Relaxed structures: R-3m KNdS2(10-14) on I4/mmm Ca4P2O(110)

4 cells of KNdS2(10-14) on 3 of Ca4P2O(110), with [1-210] along [1-1-1]; the film is strained by +1.5% and −3.5% in the plane and +0.8% along its normal. The learned potential PET-MAD placed the film on the substrate, for up to three pairs of terminations. DFT then relaxed up to 6 Å on each side of the interface, with the rest of the substrate held and the rest of the film rigid, and the same atoms of each slab alone.

The interface (72 Ca, 24 K, 24 Nd, 18 O, 36 P and 48 S atoms), relaxed in r2SCAN+rVV10:
222
Lattice="3.1699 7.5041 0 -15.8496 7.5041 0 0 0 50.4" pbc="T T F"
Ca -14.677 7.503 7.122
Ca -8.337 7.503 7.122
Ca -1.997 7.503 7.122
O -12.817 7.495 8.321
O -6.477 7.495 8.321
O -0.137 7.495 8.321
P 0.123 2.134 8.575
Ca -3.102 2.547 8.635
Ca -6.265 4.957 8.636
Ca 0.074 4.957 8.636
P -9.386 5.366 8.582
P -3.046 5.366 8.582
P -9.387 9.638 8.575
P -3.047 9.638 8.575
Ca -12.612 10.051 8.635
Ca -6.272 10.051 8.635
Ca -9.435 12.461 8.636
P -12.556 12.87 8.582
Ca -10.958 7.503 9.746
Ca -4.618 7.503 9.746
Ca 1.722 7.503 9.746
Ca -14.145 7.501 10.138
Ca -7.806 7.5 10.138
Ca -1.466 7.501 10.138
P -3.126 2.049 11.604
Ca -0.019 2.568 11.606
Ca -9.53 4.932 11.609
Ca -3.19 4.932 11.609
P -6.295 5.453 11.608
P 0.045 5.453 11.608
O -9.521 7.505 11.564
O -3.181 7.505 11.564
O 3.159 7.505 11.564
P -12.636 9.553 11.604
P -6.296 9.553 11.604
Ca -9.529 10.072 11.606
Ca -3.189 10.072 11.606
Ca -12.7 12.437 11.609
P -9.465 12.957 11.608
Ca -14.265 7.504 13.146
Ca -11.095 7.504 13.146
Ca -7.925 7.504 13.146
Ca -4.755 7.504 13.146
Ca -1.585 7.504 13.146
Ca 1.585 7.504 13.146
P 0 2.041 14.731
Ca -3.17 2.6 14.731
Ca -6.34 4.904 14.731
Ca 0 4.904 14.731
P -9.51 5.463 14.731
P -3.17 5.463 14.731
O -12.68 7.504 14.731
O -6.34 7.504 14.731
O 0 7.504 14.731
P -9.51 9.545 14.731
P -3.17 9.545 14.731
Ca -12.68 10.104 14.731
Ca -6.34 10.104 14.731
Ca -9.51 12.408 14.731
P -12.68 12.967 14.731
Ca -14.265 7.504 16.316
Ca -11.095 7.504 16.316
Ca -7.925 7.504 16.316
Ca -4.755 7.504 16.316
Ca -1.585 7.504 16.316
Ca 1.585 7.504 16.316
O 0 0 17.901
P -3.17 2.041 17.901
Ca 0 2.6 17.901
Ca -9.51 4.904 17.901
Ca -3.17 4.904 17.901
P -6.34 5.463 17.901
P 0 5.463 17.901
O -9.51 7.504 17.901
O -3.17 7.504 17.901
P -12.68 9.545 17.901
P -6.34 9.545 17.901
Ca -9.51 10.104 17.901
Ca -3.17 10.104 17.901
Ca -12.68 12.408 17.901
P -9.51 12.967 17.901
Ca -14.265 7.504 19.486
Ca -11.095 7.504 19.486
Ca -7.925 7.504 19.486
Ca -4.755 7.504 19.486
Ca -1.585 7.504 19.486
Ca 1.585 7.504 19.486
Ca -3.218 2.507 21
Ca -6.395 4.887 21.02
Ca -0.076 4.886 21.045
P -3.138 5.396 20.985
P -9.513 5.467 20.996
O -6.342 7.548 21.046
P -9.434 9.604 20.956
Ca -6.34 10.061 20.999
Ca -12.692 10.171 21.049
Ca -9.514 12.473 20.956
P -12.579 12.992 21.017
P -0.008 2.013 21.089
O -12.684 7.443 21.092
O -0.001 7.526 21.126
P -3.109 9.501 21.055
Ca 1.753 7.327 22.533
Ca -4.653 7.45 22.495
Ca -10.929 7.613 22.474
Ca -1.485 7.441 22.936
Ca -14.079 7.517 22.914
Ca -7.754 7.546 22.866
Ca -9.406 4.936 23.875
Ca -3.215 4.852 23.922
P -6.405 5.313 23.919
P -12.535 9.786 23.914
Ca -9.234 10.138 23.918
Ca 0.151 2.495 24.025
P 0.054 5.281 24.075
P -6.162 9.612 24.092
Ca -3.236 10.031 24.103
O -3.314 7.126 24.242
O -9.539 7.853 24.169
O 3.063 7.519 24.357
P -9.23 13.018 24.394
P -3.37 2.075 24.509
Ca -12.277 12.517 24.459
Ca -11.299 7.857 25.447
Ca -5.067 7.265 25.52
Ca 1.11 7.349 25.507
K -8.136 4.201 27.338
Nd -4.103 2.433 27.427
S -3.528 8.772 27.412
S -4.986 5.136 27.468
K 1.275 4.077 27.591
S -11.749 12.463 27.585
S -13.095 8.603 27.69
Nd -12.343 5.891 27.779
Nd -2.453 6.135 27.848
S -9.746 7.197 27.882
K -6.833 8.137 27.852
K -0.081 0.497 28.016
S -1.563 3.446 27.974
S 0.125 7.225 28.016
S -8.119 10.835 28.009
Nd -10.761 9.896 28.158
S -4.181 2.313 30.516
S -12.152 5.997 30.642
S -2.59 6.101 30.6
K -5.544 5.226 30.695
K -3.966 9.03 30.676
Nd -1.631 3.398 30.799
Nd -9.562 7.074 30.803
Nd -0.008 7.191 30.849
S -10.566 9.794 30.822
Nd -7.926 10.878 30.835
S -8.522 4.455 30.947
K -13.512 8.986 30.884
K -11.959 12.787 30.856
S -0.586 0.732 31.028
S 0.975 4.473 30.992
S -6.965 8.183 30.975
S -1.624 3.41 33.666
S -9.549 7.162 33.666
S -0.039 7.162 33.666
S -7.964 10.914 33.666
Nd -0.587 0.664 33.847
K -4.548 2.536 33.846
Nd -8.512 4.416 33.847
Nd 0.998 4.416 33.847
K -12.473 6.288 33.846
K -2.963 6.288 33.846
Nd -6.927 8.168 33.847
K -10.888 10.04 33.846
S -5.888 5.416 34.029
S -13.813 9.168 34.029
S -4.303 9.168 34.029
S -12.228 12.92 34.029
S -0.61 0.678 36.704
S -8.535 4.43 36.704
S 0.975 4.43 36.704
S -6.95 8.182 36.704
K -1.948 3.557 36.885
Nd -5.912 5.436 36.885
K -9.873 7.309 36.885
K -0.364 7.309 36.885
Nd -13.837 9.188 36.885
Nd -4.327 9.188 36.885
K -8.288 11.061 36.885
Nd -12.252 12.94 36.885
S -4.874 2.684 37.067
S -12.799 6.436 37.067
S -3.289 6.436 37.067
S -11.214 10.188 37.067
S -5.851 5.368 39.814
S -13.776 9.12 39.814
S -4.266 9.12 39.814
S -12.191 12.872 39.814
K -0.84 0.797 39.977
Nd -4.83 2.684 39.994
K -8.765 4.549 39.977
K 0.745 4.549 39.977
Nd -12.755 6.436 39.994
Nd -3.245 6.436 39.994
K -7.18 8.301 39.977
Nd -11.17 10.188 39.994
S -2.182 3.728 40.101
S -10.107 7.479 40.101
S -0.597 7.479 40.101
S -8.522 11.232 40.101
S -4.696 2.602 42.877
Nd -2.042 3.65 42.921
S -12.621 6.354 42.877
S -3.111 6.354 42.877
Nd -9.966 7.402 42.921
Nd -0.457 7.402 42.921
S -11.036 10.106 42.877
Nd -8.381 11.154 42.921
K -6.098 5.574 43.111
K -14.023 9.326 43.111
K -4.513 9.326 43.111
K -12.438 13.078 43.111
S -1.122 1.02 43.182
S -9.047 4.772 43.182
S 0.463 4.772 43.182
S -7.462 8.524 43.182

The strained slab of R-3m KNdS2(10-14) alone (24 K, 24 Nd and 48 S atoms), relaxed in r2SCAN+rVV10:
96
Lattice="3.1699 7.5041 0 -15.8496 7.5041 0 0 0 28.8" pbc="T T F"
K -0.194 0.419 6.681
K -8.119 4.172 6.676
K 1.391 4.174 6.67
S -5.126 4.945 6.677
K -6.533 7.923 6.677
S -13.051 8.697 6.675
S -3.541 8.697 6.676
S -11.466 12.449 6.677
Nd -4.234 2.336 7.009
S -1.611 3.4 6.981
Nd -12.158 6.088 7.009
Nd -2.649 6.088 7.01
S -9.535 7.152 6.981
S -0.026 7.152 6.981
Nd -10.573 9.84 7.009
S -7.95 10.904 6.981
S -4.093 2.25 9.744
S -12.018 6.002 9.744
S -2.509 6.002 9.744
S -10.433 9.754 9.744
Nd -1.47 3.314 9.828
K -5.479 5.213 9.847
Nd -9.396 7.066 9.828
Nd 0.114 7.066 9.828
K -13.405 8.966 9.845
K -3.894 8.966 9.847
Nd -7.81 10.818 9.828
K -11.819 12.716 9.847
S -0.487 0.651 10.008
S -8.412 4.403 10.008
S 1.098 4.403 10.008
S -6.827 8.155 10.008
S -1.483 3.338 12.699
S -9.408 7.09 12.699
S 0.102 7.09 12.699
S -7.823 10.842 12.699
Nd -0.446 0.592 12.88
K -4.407 2.464 12.879
Nd -8.37 4.344 12.88
Nd 1.139 4.344 12.88
K -12.331 6.216 12.879
K -2.822 6.216 12.879
Nd -6.785 8.096 12.88
K -10.746 9.968 12.879
S -5.747 5.344 13.062
S -13.672 9.096 13.062
S -4.162 9.096 13.062
S -12.087 12.848 13.062
S -0.469 0.606 15.737
S -8.393 4.358 15.737
S 1.117 4.358 15.737
S -6.808 8.11 15.737
K -1.807 3.485 15.917
Nd -5.771 5.364 15.918
K -9.732 7.237 15.917
K -0.222 7.237 15.917
Nd -13.696 9.116 15.918
Nd -4.186 9.116 15.918
K -8.147 10.989 15.917
Nd -12.111 12.868 15.918
S -4.732 2.612 16.1
S -12.657 6.364 16.1
S -3.148 6.364 16.1
S -11.072 10.116 16.1
S -5.71 5.296 18.846
S -13.634 9.048 18.846
S -4.125 9.048 18.846
S -12.049 12.8 18.846
K -0.698 0.725 19.009
Nd -4.689 2.612 19.026
K -8.623 4.477 19.009
K 0.887 4.477 19.009
Nd -12.614 6.364 19.026
Nd -3.104 6.364 19.026
K -7.038 8.229 19.009
Nd -11.029 10.116 19.026
S -2.041 3.655 19.134
S -9.966 7.407 19.134
S -0.456 7.408 19.134
S -8.381 11.16 19.134
S -4.555 2.53 21.909
S -12.479 6.282 21.909
S -2.97 6.282 21.909
S -10.895 10.034 21.909
Nd -1.9 3.578 21.954
Nd -9.825 7.33 21.954
Nd -0.315 7.33 21.954
Nd -8.24 11.082 21.954
K -5.957 5.502 22.144
K -13.881 9.254 22.144
K -4.372 9.254 22.144
K -12.296 13.006 22.144
S -0.981 0.948 22.215
S -8.905 4.7 22.215
S 0.604 4.7 22.215
S -7.32 8.452 22.215
